Relaxed surfaces of RbAu3Al4 (P4/mmm)

Miller indices refer to the conventional cell with roughly a = 4.3 Å, c = 9.7 Å. A slab's termination, or an adsorbate's site, needn't be the most stable one. Unless it was free, the lattice is the bulk crystal's, which may come from another functional.

A (001) slab (16 Al, 12 Au and 4 Rb atoms), relaxed in r2SCAN:
32
Lattice="6.2391 0 0 0 6.2391 0 0 0 34.3003" pbc="T T F"
Rb 0 0 8.054
Au 3.12 0 9.909
Au 0 3.12 9.909
Al 1.575 1.575 11.114
Al 4.664 1.575 11.114
Al 1.575 4.664 11.114
Al 4.664 4.664 11.114
Au 0 0 12.555
Au 3.12 3.12 12.587
Al 1.553 1.553 14.006
Al 4.686 1.553 14.006
Al 1.553 4.686 14.006
Al 4.686 4.686 14.006
Au 3.12 0 15.275
Au 0 3.12 15.275
Rb 3.12 3.12 17.14
Rb 0 0 17.16
Au 3.12 0 19.025
Au 0 3.12 19.025
Al 1.567 1.567 20.294
Al 4.672 1.567 20.294
Al 1.567 4.672 20.294
Al 4.672 4.672 20.294
Au 0 0 21.714
Au 3.12 3.12 21.745
Al 1.545 1.545 23.186
Al 4.694 1.545 23.186
Al 1.545 4.694 23.186
Al 4.694 4.694 23.186
Au 3.12 0 24.391
Au 0 3.12 24.391
Rb 3.12 3.12 26.246

A (001) slab (8 Al, 6 Au and 2 Rb atoms), relaxed in r2SCAN with the first 6 atoms held:
16
Lattice="4.4117 0 0 0 4.4117 0 0 0 32.398" pbc="T T F"
Au 2.206 2.206 13.345
Rb 0 0 15.248
Au 2.206 2.206 17.15
Al 2.206 0 18.407
Al 0 2.206 18.407
Au 0 0 19.848
Au 2.206 2.206 8.012
Al 2.206 0 9.209
Al 0 2.206 9.209
Au 0 0 10.66
Al 2.206 0 12.089
Al 0 2.206 12.089
Al 2.206 0 21.296
Al 0 2.206 21.296
Au 2.206 2.206 22.539
Rb 0 0 24.424
